Relaxed structures from a DFT study of an adlayer of CH3O on N-terminated ε-TaN(10-11)

They can include metastable forms and reference structures, such as a clean host or a free molecule. Learned potentials proposed many of the starting structures, and made any amorphous part.

A slab (CH3N48OTa48), relaxed in rev-vdW-DF2 with the first 56 atoms held:
101
Lattice="10.7408 0 0 0 10.4199 0 0 0 27.5" pbc="T T F"
N 3.712 1.023 6
N 9.083 3.628 6
N 3.712 6.233 6
N 9.083 8.838 6
Ta 5.541 0 6.553
Ta 0.17 2.605 6.553
Ta 5.541 5.21 6.553
Ta 0.17 7.815 6.553
Ta 2.224 0 6.961
N 7.594 0.559 6.961
Ta 7.594 2.605 6.961
N 2.224 3.164 6.961
Ta 2.224 5.21 6.961
N 7.594 5.769 6.961
Ta 7.594 7.815 6.961
N 2.224 8.374 6.961
Ta 9.648 0 7.369
Ta 4.277 2.605 7.369
Ta 9.648 5.21 7.369
Ta 4.277 7.815 7.369
N 0.735 1.023 7.922
N 6.106 3.628 7.922
N 0.735 6.233 7.922
N 6.106 8.838 7.922
N 5.292 1.023 8.447
N 10.662 3.628 8.447
N 5.292 6.233 8.447
N 10.662 8.838 8.447
Ta 7.12 0 9
Ta 1.75 2.605 9
Ta 7.12 5.21 9
Ta 1.75 7.815 9
Ta 3.803 0 9.408
N 9.174 0.559 9.408
Ta 9.174 2.605 9.408
N 3.803 3.164 9.408
Ta 3.803 5.21 9.408
N 9.174 5.769 9.408
Ta 9.174 7.815 9.408
N 3.803 8.374 9.408
Ta 0.486 0 9.816
Ta 5.857 2.605 9.816
Ta 0.486 5.21 9.816
Ta 5.857 7.815 9.816
N 2.315 1.023 10.369
N 7.685 3.628 10.369
N 2.315 6.233 10.369
N 7.685 8.838 10.369
N 6.872 1.023 10.894
N 1.501 3.628 10.894
N 6.872 6.233 10.894
N 1.501 8.838 10.894
Ta 8.7 0 11.447
Ta 3.33 2.605 11.447
Ta 8.7 5.21 11.447
Ta 3.33 7.815 11.447
Ta 5.392 5.195 11.849
Ta 0.02 7.799 11.849
N 0 0.55 11.859
Ta 0.02 2.59 11.856
N 5.387 3.155 11.862
N 0.012 5.759 11.854
N 5.377 8.364 11.855
Ta 5.387 10.406 11.857
Ta 7.44 2.603 12.271
Ta 2.067 5.215 12.263
Ta 7.435 7.811 12.265
Ta 2.048 10.417 12.276
N 3.892 1.025 12.802
N 9.269 3.631 12.789
N 3.908 6.23 12.791
N 9.28 8.834 12.801
N 3.054 3.619 13.316
N 8.413 6.212 13.314
N 3.039 8.816 13.342
N 8.407 0.982 13.41
Ta 4.977 2.632 13.934
Ta 10.338 5.208 13.928
Ta 4.973 7.826 13.937
Ta 10.325 10.391 13.935
Ta 1.53 2.619 14.243
Ta 6.81 10.389 14.248
N 1.604 0.597 14.336
N 6.994 3.209 14.315
Ta 6.879 5.22 14.273
N 1.637 5.791 14.318
Ta 1.497 7.793 14.272
N 7.004 8.389 14.323
Ta 3.718 0.037 14.597
Ta 9.054 2.673 14.63
Ta 3.731 5.243 14.596
Ta 9.104 7.793 14.593
N 0.042 3.572 15.133
N 5.357 0.983 15.164
N 5.374 6.186 15.161
N 10.737 8.75 15.174
O 9.642 1.023 15.746
C 10.313 0.956 17.016
H 0.489 1.567 16.999
H 10.568 10.326 17.217
H 9.64 1.341 17.795

A slab (CH3N48OTa48), relaxed in rev-vdW-DF2 with the first 56 atoms held:
101
Lattice="10.7408 0 0 0 10.4199 0 0 0 27.5" pbc="T T F"
N 3.712 1.023 6
N 9.083 3.628 6
N 3.712 6.233 6
N 9.083 8.838 6
Ta 5.541 0 6.553
Ta 0.17 2.605 6.553
Ta 5.541 5.21 6.553
Ta 0.17 7.815 6.553
Ta 2.224 0 6.961
N 7.594 0.559 6.961
Ta 7.594 2.605 6.961
N 2.224 3.164 6.961
Ta 2.224 5.21 6.961
N 7.594 5.769 6.961
Ta 7.594 7.815 6.961
N 2.224 8.374 6.961
Ta 9.648 0 7.369
Ta 4.277 2.605 7.369
Ta 9.648 5.21 7.369
Ta 4.277 7.815 7.369
N 0.735 1.023 7.922
N 6.106 3.628 7.922
N 0.735 6.233 7.922
N 6.106 8.838 7.922
N 5.292 1.023 8.447
N 10.662 3.628 8.447
N 5.292 6.233 8.447
N 10.662 8.838 8.447
Ta 7.12 0 9
Ta 1.75 2.605 9
Ta 7.12 5.21 9
Ta 1.75 7.815 9
Ta 3.803 0 9.408
N 9.174 0.559 9.408
Ta 9.174 2.605 9.408
N 3.803 3.164 9.408
Ta 3.803 5.21 9.408
N 9.174 5.769 9.408
Ta 9.174 7.815 9.408
N 3.803 8.374 9.408
Ta 0.486 0 9.816
Ta 5.857 2.605 9.816
Ta 0.486 5.21 9.816
Ta 5.857 7.815 9.816
N 2.315 1.023 10.369
N 7.685 3.628 10.369
N 2.315 6.233 10.369
N 7.685 8.838 10.369
N 6.872 1.023 10.894
N 1.501 3.628 10.894
N 6.872 6.233 10.894
N 1.501 8.838 10.894
Ta 8.7 0 11.447
Ta 3.33 2.605 11.447
Ta 8.7 5.21 11.447
Ta 3.33 7.815 11.447
N 5.375 3.163 11.845
Ta 0.014 7.805 11.843
Ta 5.39 10.403 11.85
N 0.008 0.547 11.854
Ta 0.025 2.589 11.856
Ta 5.383 5.205 11.851
N 0.02 5.766 11.862
N 5.383 8.364 11.855
Ta 7.435 2.602 12.266
Ta 2.084 5.211 12.275
Ta 7.437 7.811 12.263
Ta 2.066 10.414 12.263
N 3.904 1.019 12.791
N 9.274 3.625 12.797
N 3.893 6.24 12.804
N 9.271 8.837 12.792
N 8.412 1 13.339
N 8.413 6.209 13.329
N 3.043 8.816 13.325
N 3.057 3.598 13.406
Ta 10.346 0.013 13.933
Ta 5.002 2.594 13.912
Ta 10.352 5.242 13.933
Ta 4.977 7.814 13.931
N 1.635 0.566 14.322
Ta 1.473 2.574 14.26
N 7.003 3.189 14.328
Ta 6.854 5.203 14.255
N 1.591 5.849 14.255
Ta 1.489 7.834 14.256
N 7.003 8.397 14.314
Ta 6.868 10.405 14.268
Ta 3.733 0.019 14.589
Ta 9.104 2.632 14.592
Ta 9.094 7.842 14.593
Ta 3.684 5.223 14.749
N 5.395 6.187 15.146
N 5.377 0.975 15.153
N 0.005 3.585 15.154
N 10.731 8.795 15.162
O 3.042 4.735 16.457
H 1.164 5.176 17.189
C 2.15 4.83 17.541
H 2.032 3.839 18.007
H 2.551 5.535 18.285

A slab (CH3N48OTa48), relaxed in rev-vdW-DF2 with the first 56 atoms held:
101
Lattice="10.7408 0 0 0 10.4199 0 0 0 27.5" pbc="T T F"
N 3.712 1.023 6
N 9.083 3.628 6
N 3.712 6.233 6
N 9.083 8.838 6
Ta 5.541 0 6.553
Ta 0.17 2.605 6.553
Ta 5.541 5.21 6.553
Ta 0.17 7.815 6.553
Ta 2.224 0 6.961
N 7.594 0.559 6.961
Ta 7.594 2.605 6.961
N 2.224 3.164 6.961
Ta 2.224 5.21 6.961
N 7.594 5.769 6.961
Ta 7.594 7.815 6.961
N 2.224 8.374 6.961
Ta 9.648 0 7.369
Ta 4.277 2.605 7.369
Ta 9.648 5.21 7.369
Ta 4.277 7.815 7.369
N 0.735 1.023 7.922
N 6.106 3.628 7.922
N 0.735 6.233 7.922
N 6.106 8.838 7.922
N 5.292 1.023 8.447
N 10.662 3.628 8.447
N 5.292 6.233 8.447
N 10.662 8.838 8.447
Ta 7.12 0 9
Ta 1.75 2.605 9
Ta 7.12 5.21 9
Ta 1.75 7.815 9
Ta 3.803 0 9.408
N 9.174 0.559 9.408
Ta 9.174 2.605 9.408
N 3.803 3.164 9.408
Ta 3.803 5.21 9.408
N 9.174 5.769 9.408
Ta 9.174 7.815 9.408
N 3.803 8.374 9.408
Ta 0.486 0 9.816
Ta 5.857 2.605 9.816
Ta 0.486 5.21 9.816
Ta 5.857 7.815 9.816
N 2.315 1.023 10.369
N 7.685 3.628 10.369
N 2.315 6.233 10.369
N 7.685 8.838 10.369
N 6.872 1.023 10.894
N 1.501 3.628 10.894
N 6.872 6.233 10.894
N 1.501 8.838 10.894
Ta 8.7 0 11.447
Ta 3.33 2.605 11.447
Ta 8.7 5.21 11.447
Ta 3.33 7.815 11.447
Ta 0.02 2.588 11.85
N 0.005 5.768 11.845
Ta 5.385 10.41 11.843
N 0.012 0.549 11.855
N 5.379 3.152 11.854
Ta 5.396 5.194 11.856
Ta 0.013 7.81 11.851
N 5.39 8.371 11.862
Ta 7.436 2.599 12.263
Ta 2.065 5.207 12.266
Ta 7.454 7.816 12.275
Ta 2.066 10.416 12.263
N 3.901 1.022 12.792
N 9.274 3.624 12.791
N 3.903 6.23 12.797
N 9.263 8.845 12.804
N 8.414 1.001 13.326
N 3.042 3.605 13.339
N 3.042 8.814 13.329
N 8.428 6.203 13.406
Ta 10.347 -0.001 13.931
Ta 4.976 2.618 13.933
Ta 10.373 5.199 13.913
Ta 4.982 7.847 13.933
Ta 6.859 0.019 14.256
N 1.633 0.582 14.314
Ta 1.497 2.59 14.268
N 7.005 3.171 14.322
Ta 6.843 5.179 14.26
N 1.633 5.794 14.328
Ta 1.484 7.808 14.255
N 6.961 8.454 14.256
Ta 3.724 0.027 14.593
Ta 9.104 2.624 14.589
Ta 3.734 5.237 14.592
Ta 9.055 7.828 14.749
N 0.025 8.792 15.145
N 5.36 0.98 15.162
N 0.006 3.58 15.153
N 5.375 6.189 15.154
O 8.411 7.347 16.459
H 6.521 7.766 17.172
C 7.514 7.458 17.538
H 7.421 6.481 18.039
H 7.894 8.199 18.257

A slab (CH3N48OTa48), relaxed in rev-vdW-DF2 with the first 56 atoms held:
101
Lattice="10.7408 0 0 0 10.4199 0 0 0 27.5" pbc="T T F"
N 3.712 1.023 6
N 9.083 3.628 6
N 3.712 6.233 6
N 9.083 8.838 6
Ta 5.541 0 6.553
Ta 0.17 2.605 6.553
Ta 5.541 5.21 6.553
Ta 0.17 7.815 6.553
Ta 2.224 0 6.961
N 7.594 0.559 6.961
Ta 7.594 2.605 6.961
N 2.224 3.164 6.961
Ta 2.224 5.21 6.961
N 7.594 5.769 6.961
Ta 7.594 7.815 6.961
N 2.224 8.374 6.961
Ta 9.648 0 7.369
Ta 4.277 2.605 7.369
Ta 9.648 5.21 7.369
Ta 4.277 7.815 7.369
N 0.735 1.023 7.922
N 6.106 3.628 7.922
N 0.735 6.233 7.922
N 6.106 8.838 7.922
N 5.292 1.023 8.447
N 10.662 3.628 8.447
N 5.292 6.233 8.447
N 10.662 8.838 8.447
Ta 7.12 0 9
Ta 1.75 2.605 9
Ta 7.12 5.21 9
Ta 1.75 7.815 9
Ta 3.803 0 9.408
N 9.174 0.559 9.408
Ta 9.174 2.605 9.408
N 3.803 3.164 9.408
Ta 3.803 5.21 9.408
N 9.174 5.769 9.408
Ta 9.174 7.815 9.408
N 3.803 8.374 9.408
Ta 0.486 0 9.816
Ta 5.857 2.605 9.816
Ta 0.486 5.21 9.816
Ta 5.857 7.815 9.816
N 2.315 1.023 10.369
N 7.685 3.628 10.369
N 2.315 6.233 10.369
N 7.685 8.838 10.369
N 6.872 1.023 10.894
N 1.501 3.628 10.894
N 6.872 6.233 10.894
N 1.501 8.838 10.894
Ta 8.7 0 11.447
Ta 3.33 2.605 11.447
Ta 8.7 5.21 11.447
Ta 3.33 7.815 11.447
Ta 0.012 2.6 11.842
Ta 5.394 5.188 11.849
N 5.383 8.372 11.836
N 0.016 0.56 11.859
N 5.38 3.149 11.861
N 0.011 5.77 11.859
Ta 0.025 7.809 11.863
Ta 5.38 10.416 11.856
Ta 7.433 2.597 12.266
Ta 2.066 5.214 12.274
Ta 7.441 7.814 12.264
Ta 2.07 10.419 12.27
N 3.885 1.034 12.802
N 9.269 3.631 12.795
N 3.91 6.222 12.785
N 9.274 8.841 12.796
N 8.409 0.999 13.335
N 3.038 3.608 13.33
N 8.414 6.204 13.342
N 3.077 8.785 13.348
Ta 10.344 0.04 13.94
Ta 4.963 2.602 13.941
Ta 10.357 5.248 13.941
Ta 5.02 7.804 13.886
Ta 6.842 0 14.261
N 1.596 0.64 14.265
Ta 1.479 2.627 14.259
N 6.993 3.175 14.324
Ta 6.869 5.187 14.265
N 1.654 5.834 14.344
N 7.018 8.411 14.322
Ta 1.498 7.846 14.362
Ta 9.094 2.644 14.593
Ta 3.748 5.219 14.586
Ta 9.105 7.849 14.591
Ta 3.697 10.375 14.647
N 5.342 0.941 15.171
N 10.732 3.602 15.162
N 5.378 6.196 15.151
N 10.689 8.842 15.187
O 2.694 9.068 15.921
H 1.335 10.16 17.077
C 2.139 9.417 17.199
H 1.717 8.518 17.673
H 2.937 9.822 17.841

A slab (CH3N48OTa48), relaxed in rev-vdW-DF2 with the first 56 atoms held:
101
Lattice="10.7408 0 0 0 10.4199 0 0 0 27.5" pbc="T T F"
N 3.712 1.023 6
N 9.083 3.628 6
N 3.712 6.233 6
N 9.083 8.838 6
Ta 5.541 0 6.553
Ta 0.17 2.605 6.553
Ta 5.541 5.21 6.553
Ta 0.17 7.815 6.553
Ta 2.224 0 6.961
N 7.594 0.559 6.961
Ta 7.594 2.605 6.961
N 2.224 3.164 6.961
Ta 2.224 5.21 6.961
N 7.594 5.769 6.961
Ta 7.594 7.815 6.961
N 2.224 8.374 6.961
Ta 9.648 0 7.369
Ta 4.277 2.605 7.369
Ta 9.648 5.21 7.369
Ta 4.277 7.815 7.369
N 0.735 1.023 7.922
N 6.106 3.628 7.922
N 0.735 6.233 7.922
N 6.106 8.838 7.922
N 5.292 1.023 8.447
N 10.662 3.628 8.447
N 5.292 6.233 8.447
N 10.662 8.838 8.447
Ta 7.12 0 9
Ta 1.75 2.605 9
Ta 7.12 5.21 9
Ta 1.75 7.815 9
Ta 3.803 0 9.408
N 9.174 0.559 9.408
Ta 9.174 2.605 9.408
N 3.803 3.164 9.408
Ta 3.803 5.21 9.408
N 9.174 5.769 9.408
Ta 9.174 7.815 9.408
N 3.803 8.374 9.408
Ta 0.486 0 9.816
Ta 5.857 2.605 9.816
Ta 0.486 5.21 9.816
Ta 5.857 7.815 9.816
N 2.315 1.023 10.369
N 7.685 3.628 10.369
N 2.315 6.233 10.369
N 7.685 8.838 10.369
N 6.872 1.023 10.894
N 1.501 3.628 10.894
N 6.872 6.233 10.894
N 1.501 8.838 10.894
Ta 8.7 0 11.447
Ta 3.33 2.605 11.447
Ta 8.7 5.21 11.447
Ta 3.33 7.815 11.447
Ta 0.019 2.588 11.85
N 0.005 5.768 11.845
Ta 5.385 10.41 11.843
N 0.012 0.549 11.855
N 5.379 3.152 11.854
Ta 5.396 5.194 11.856
Ta 0.013 7.81 11.851
N 5.39 8.371 11.862
Ta 7.436 2.599 12.263
Ta 2.065 5.207 12.266
Ta 7.454 7.816 12.275
Ta 2.066 10.416 12.263
N 3.901 1.022 12.792
N 9.274 3.624 12.791
N 3.903 6.23 12.797
N 9.263 8.845 12.804
N 8.414 1.001 13.325
N 3.042 3.605 13.339
N 3.042 8.814 13.329
N 8.428 6.203 13.405
Ta 10.347 -0.001 13.931
Ta 4.976 2.618 13.933
Ta 10.373 5.199 13.913
Ta 4.982 7.847 13.933
Ta 6.859 0.019 14.256
N 1.632 0.582 14.314
Ta 1.497 2.59 14.268
N 7.005 3.171 14.323
Ta 6.843 5.179 14.261
N 1.633 5.794 14.328
Ta 1.484 7.808 14.255
N 6.961 8.454 14.256
Ta 3.724 0.027 14.593
Ta 9.104 2.624 14.589
Ta 3.734 5.237 14.592
Ta 9.055 7.828 14.749
N 0.025 8.792 15.145
N 5.36 0.98 15.162
N 0.006 3.58 15.153
N 5.375 6.189 15.154
O 8.41 7.348 16.459
H 6.526 7.796 17.17
C 7.511 7.463 17.535
H 7.397 6.483 18.024
H 7.904 8.188 18.265

A slab (C2H6N48O2Ta48), relaxed in rev-vdW-DF2 with the first 56 atoms held:
106
Lattice="10.7408 0 0 0 10.4199 0 0 0 27.5" pbc="T T F"
N 3.712 1.023 6
N 9.083 3.628 6
N 3.712 6.233 6
N 9.083 8.838 6
Ta 5.541 0 6.553
Ta 0.17 2.605 6.553
Ta 5.541 5.21 6.553
Ta 0.17 7.815 6.553
Ta 2.224 0 6.961
N 7.594 0.559 6.961
Ta 7.594 2.605 6.961
N 2.224 3.164 6.961
Ta 2.224 5.21 6.961
N 7.594 5.769 6.961
Ta 7.594 7.815 6.961
N 2.224 8.374 6.961
Ta 9.648 0 7.369
Ta 4.277 2.605 7.369
Ta 9.648 5.21 7.369
Ta 4.277 7.815 7.369
N 0.735 1.023 7.922
N 6.106 3.628 7.922
N 0.735 6.233 7.922
N 6.106 8.838 7.922
N 5.292 1.023 8.447
N 10.662 3.628 8.447
N 5.292 6.233 8.447
N 10.662 8.838 8.447
Ta 7.12 0 9
Ta 1.75 2.605 9
Ta 7.12 5.21 9
Ta 1.75 7.815 9
Ta 3.803 0 9.408
N 9.174 0.559 9.408
Ta 9.174 2.605 9.408
N 3.803 3.164 9.408
Ta 3.803 5.21 9.408
N 9.174 5.769 9.408
Ta 9.174 7.815 9.408
N 3.803 8.374 9.408
Ta 0.486 0 9.816
Ta 5.857 2.605 9.816
Ta 0.486 5.21 9.816
Ta 5.857 7.815 9.816
N 2.315 1.023 10.369
N 7.685 3.628 10.369
N 2.315 6.233 10.369
N 7.685 8.838 10.369
N 6.872 1.023 10.894
N 1.501 3.628 10.894
N 6.872 6.233 10.894
N 1.501 8.838 10.894
Ta 8.7 0 11.447
Ta 3.33 2.605 11.447
Ta 8.7 5.21 11.447
Ta 3.33 7.815 11.447
Ta 0.021 7.798 11.847
N 10.739 0.545 11.859
Ta 0.016 2.589 11.859
N 5.376 3.153 11.864
Ta 5.394 5.194 11.855
N 0.019 5.758 11.859
N 5.38 8.362 11.852
Ta 5.386 10.405 11.852
Ta 7.422 2.603 12.28
Ta 2.07 5.217 12.268
Ta 7.435 7.817 12.262
Ta 2.047 10.415 12.273
N 3.897 1.021 12.808
N 9.261 3.632 12.794
N 3.902 6.235 12.785
N 9.282 8.833 12.798
N 8.426 6.223 13.297
N 3.038 8.816 13.319
N 8.403 0.984 13.412
N 3.05 3.6 13.389
Ta 4.952 2.578 13.932
Ta 10.332 5.211 13.928
Ta 4.959 7.806 13.93
Ta 10.318 10.382 13.937
Ta 1.481 2.591 14.217
Ta 6.91 5.234 14.248
Ta 6.813 10.373 14.247
N 1.596 0.579 14.331
N 6.97 3.215 14.333
N 1.629 5.804 14.31
Ta 1.51 7.807 14.274
N 7.005 8.381 14.316
Ta 9.041 2.682 14.631
Ta 3.688 5.281 14.63
Ta 9.102 7.794 14.596
Ta 3.719 10.399 14.596
N 0.03 3.566 15.142
N 5.412 6.179 15.14
N 5.349 0.933 15.183
N 10.735 8.744 15.181
O 9.631 1.022 15.746
O 4.269 3.63 15.751
C 10.299 0.951 17.015
H 0.482 1.553 16.998
C 4.937 3.563 17.02
H 5.833 4.205 17.018
H 5.225 2.518 17.206
H 10.546 10.319 17.219
H 9.631 1.345 17.795
H 4.249 3.912 17.804

A slab (C2H6N48O2Ta48), relaxed in rev-vdW-DF2 with the first 56 atoms held:
106
Lattice="10.7408 0 0 0 10.4199 0 0 0 27.5" pbc="T T F"
N 3.712 1.023 6
N 9.083 3.628 6
N 3.712 6.233 6
N 9.083 8.838 6
Ta 5.541 0 6.553
Ta 0.17 2.605 6.553
Ta 5.541 5.21 6.553
Ta 0.17 7.815 6.553
Ta 2.224 0 6.961
N 7.594 0.559 6.961
Ta 7.594 2.605 6.961
N 2.224 3.164 6.961
Ta 2.224 5.21 6.961
N 7.594 5.769 6.961
Ta 7.594 7.815 6.961
N 2.224 8.374 6.961
Ta 9.648 0 7.369
Ta 4.277 2.605 7.369
Ta 9.648 5.21 7.369
Ta 4.277 7.815 7.369
N 0.735 1.023 7.922
N 6.106 3.628 7.922
N 0.735 6.233 7.922
N 6.106 8.838 7.922
N 5.292 1.023 8.447
N 10.662 3.628 8.447
N 5.292 6.233 8.447
N 10.662 8.838 8.447
Ta 7.12 0 9
Ta 1.75 2.605 9
Ta 7.12 5.21 9
Ta 1.75 7.815 9
Ta 3.803 0 9.408
N 9.174 0.559 9.408
Ta 9.174 2.605 9.408
N 3.803 3.164 9.408
Ta 3.803 5.21 9.408
N 9.174 5.769 9.408
Ta 9.174 7.815 9.408
N 3.803 8.374 9.408
Ta 0.486 0 9.816
Ta 5.857 2.605 9.816
Ta 0.486 5.21 9.816
Ta 5.857 7.815 9.816
N 2.315 1.023 10.369
N 7.685 3.628 10.369
N 2.315 6.233 10.369
N 7.685 8.838 10.369
N 6.872 1.023 10.894
N 1.501 3.628 10.894
N 6.872 6.233 10.894
N 1.501 8.838 10.894
Ta 8.7 0 11.447
Ta 3.33 2.605 11.447
Ta 8.7 5.21 11.447
Ta 3.33 7.815 11.447
N 0 0.548 11.857
Ta 0.021 2.588 11.85
N 5.385 3.15 11.861
Ta 5.391 5.192 11.855
N 0 5.758 11.857
Ta 0.021 7.798 11.85
N 5.385 8.36 11.861
Ta 5.391 10.402 11.855
Ta 2.05 0.004 12.272
Ta 7.438 2.599 12.267
Ta 2.05 5.214 12.272
Ta 7.438 7.809 12.267
N 3.897 1.023 12.801
N 9.274 3.629 12.786
N 3.897 6.233 12.801
N 9.275 8.838 12.786
N 3.051 3.621 13.319
N 3.051 8.831 13.319
N 8.409 0.983 13.39
N 8.409 6.193 13.391
Ta 4.967 2.62 13.939
Ta 10.317 5.159 13.931
Ta 4.967 7.83 13.939
Ta 10.317 10.369 13.931
Ta 1.535 2.602 14.248
Ta 6.829 5.187 14.248
Ta 1.536 7.812 14.247
Ta 6.829 10.397 14.248
N 1.607 0.587 14.334
N 6.992 3.181 14.308
N 1.607 5.797 14.334
N 6.992 8.391 14.308
Ta 3.718 0.034 14.6
Ta 9.056 2.631 14.626
Ta 3.718 5.244 14.6
Ta 9.056 7.842 14.626
N 5.362 0.971 15.167
N 0.036 3.533 15.152
N 5.362 6.181 15.167
N 0.036 8.743 15.151
O 9.641 1.007 15.758
O 9.639 6.217 15.757
C 10.327 0.934 17.017
H 0.413 1.663 17.045
C 10.324 6.145 17.015
H 0.486 6.778 16.999
H 10.719 10.335 17.142
H 10.608 5.099 17.197
H 9.614 1.167 17.822
H 9.651 6.501 17.809

A slab (C2H6N48O2Ta48), relaxed in rev-vdW-DF2 with the first 56 atoms held:
106
Lattice="10.7408 0 0 0 10.4199 0 0 0 27.5" pbc="T T F"
N 3.712 1.023 6
N 9.083 3.628 6
N 3.712 6.233 6
N 9.083 8.838 6
Ta 5.541 0 6.553
Ta 0.17 2.605 6.553
Ta 5.541 5.21 6.553
Ta 0.17 7.815 6.553
Ta 2.224 0 6.961
N 7.594 0.559 6.961
Ta 7.594 2.605 6.961
N 2.224 3.164 6.961
Ta 2.224 5.21 6.961
N 7.594 5.769 6.961
Ta 7.594 7.815 6.961
N 2.224 8.374 6.961
Ta 9.648 0 7.369
Ta 4.277 2.605 7.369
Ta 9.648 5.21 7.369
Ta 4.277 7.815 7.369
N 0.735 1.023 7.922
N 6.106 3.628 7.922
N 0.735 6.233 7.922
N 6.106 8.838 7.922
N 5.292 1.023 8.447
N 10.662 3.628 8.447
N 5.292 6.233 8.447
N 10.662 8.838 8.447
Ta 7.12 0 9
Ta 1.75 2.605 9
Ta 7.12 5.21 9
Ta 1.75 7.815 9
Ta 3.803 0 9.408
N 9.174 0.559 9.408
Ta 9.174 2.605 9.408
N 3.803 3.164 9.408
Ta 3.803 5.21 9.408
N 9.174 5.769 9.408
Ta 9.174 7.815 9.408
N 3.803 8.374 9.408
Ta 0.486 0 9.816
Ta 5.857 2.605 9.816
Ta 0.486 5.21 9.816
Ta 5.857 7.815 9.816
N 2.315 1.023 10.369
N 7.685 3.628 10.369
N 2.315 6.233 10.369
N 7.685 8.838 10.369
N 6.872 1.023 10.894
N 1.501 3.628 10.894
N 6.872 6.233 10.894
N 1.501 8.838 10.894
Ta 8.7 0 11.447
Ta 3.33 2.605 11.447
Ta 8.7 5.21 11.447
Ta 3.33 7.815 11.447
N 0.005 5.765 11.844
Ta 0.016 7.805 11.843
Ta 5.381 10.41 11.847
N 0.001 0.548 11.859
Ta 0.019 2.589 11.855
N 5.386 3.15 11.859
Ta 5.398 5.192 11.853
N 5.388 8.367 11.862
Ta 7.439 2.6 12.267
Ta 2.067 5.215 12.262
Ta 7.453 7.812 12.27
Ta 2.048 10.417 12.273
N 3.889 1.025 12.8
N 9.268 3.628 12.786
N 3.909 6.23 12.795
N 9.273 8.84 12.807
N 3.055 3.621 13.315
N 3.04 8.816 13.333
N 8.41 0.983 13.397
N 8.426 6.208 13.382
Ta 4.968 2.622 13.932
Ta 10.358 5.178 13.912
Ta 4.974 7.837 13.936
Ta 10.325 10.369 13.932
Ta 1.535 2.609 14.243
Ta 6.808 10.415 14.231
N 1.603 0.591 14.333
N 6.992 3.176 14.311
Ta 6.86 5.185 14.259
N 1.635 5.777 14.324
Ta 1.49 7.785 14.252
N 6.958 8.435 14.251
Ta 3.709 0.033 14.597
Ta 9.057 2.664 14.625
Ta 3.733 5.236 14.594
Ta 9.059 7.788 14.745
N 0.045 3.564 15.136
N 5.345 0.975 15.171
N 5.38 6.179 15.155
N 0.031 8.746 15.157
O 9.637 1.009 15.739
O 8.403 7.383 16.473
C 10.295 0.922 17.014
H 0.445 1.57 17.032
H 6.493 7.865 17.094
H 10.588 10.296 17.182
C 7.454 7.511 17.503
H 9.595 1.251 17.797
H 7.294 6.531 17.98
H 7.824 8.223 18.258

A slab (C2H6N48O2Ta48), relaxed in rev-vdW-DF2 with the first 56 atoms held:
106
Lattice="10.7408 0 0 0 10.4199 0 0 0 27.5" pbc="T T F"
N 3.712 1.023 6
N 9.083 3.628 6
N 3.712 6.233 6
N 9.083 8.838 6
Ta 5.541 0 6.553
Ta 0.17 2.605 6.553
Ta 5.541 5.21 6.553
Ta 0.17 7.815 6.553
Ta 2.224 0 6.961
N 7.594 0.559 6.961
Ta 7.594 2.605 6.961
N 2.224 3.164 6.961
Ta 2.224 5.21 6.961
N 7.594 5.769 6.961
Ta 7.594 7.815 6.961
N 2.224 8.374 6.961
Ta 9.648 0 7.369
Ta 4.277 2.605 7.369
Ta 9.648 5.21 7.369
Ta 4.277 7.815 7.369
N 0.735 1.023 7.922
N 6.106 3.628 7.922
N 0.735 6.233 7.922
N 6.106 8.838 7.922
N 5.292 1.023 8.447
N 10.662 3.628 8.447
N 5.292 6.233 8.447
N 10.662 8.838 8.447
Ta 7.12 0 9
Ta 1.75 2.605 9
Ta 7.12 5.21 9
Ta 1.75 7.815 9
Ta 3.803 0 9.408
N 9.174 0.559 9.408
Ta 9.174 2.605 9.408
N 3.803 3.164 9.408
Ta 3.803 5.21 9.408
N 9.174 5.769 9.408
Ta 9.174 7.815 9.408
N 3.803 8.374 9.408
Ta 0.486 0 9.816
Ta 5.857 2.605 9.816
Ta 0.486 5.21 9.816
Ta 5.857 7.815 9.816
N 2.315 1.023 10.369
N 7.685 3.628 10.369
N 2.315 6.233 10.369
N 7.685 8.838 10.369
N 6.872 1.023 10.894
N 1.501 3.628 10.894
N 6.872 6.233 10.894
N 1.501 8.838 10.894
Ta 8.7 0 11.447
Ta 3.33 2.605 11.447
Ta 8.7 5.21 11.447
Ta 3.33 7.815 11.447
N 0.002 0.554 11.843
Ta 5.386 5.199 11.848
Ta 0.021 7.797 11.848
Ta 0.009 2.6 11.857
N 5.381 3.157 11.865
N 0.02 5.757 11.861
N 5.382 8.36 11.85
Ta 5.397 10.402 11.853
Ta 7.437 2.607 12.286
Ta 2.07 5.207 12.268
Ta 7.436 7.814 12.258
Ta 2.064 10.416 12.263
N 3.91 1.017 12.803
N 9.255 3.64 12.811
N 3.895 6.235 12.785
N 9.276 8.831 12.787
N 8.427 6.222 13.308
N 3.042 8.816 13.316
N 8.425 0.992 13.407
N 3.041 3.585 13.4
Ta 4.957 2.58 13.934
Ta 10.346 5.206 13.929
Ta 4.961 7.805 13.925
Ta 10.361 10.398 13.912
Ta 1.44 2.569 14.232
Ta 6.893 5.239 14.231
N 1.627 0.567 14.324
N 6.942 3.244 14.273
N 1.623 5.803 14.308
Ta 1.513 7.813 14.274
N 7.004 8.37 14.313
Ta 6.848 10.371 14.261
Ta 3.683 5.275 14.627
Ta 9.099 7.837 14.59
Ta 3.734 10.394 14.591
Ta 9.046 2.614 14.758
N 5.402 6.18 15.137
N 5.369 0.926 15.175
N 0.009 3.573 15.155
N 0.006 8.781 15.16
O 4.273 3.631 15.745
O 8.5 1.979 16.45
H 6.007 3.875 16.894
C 4.952 3.579 17.008
H 4.905 2.544 17.378
H 7.022 1.336 17.73
C 8.107 1.533 17.717
H 4.459 4.258 17.718
H 8.643 0.6 17.962
H 8.35 2.294 18.476
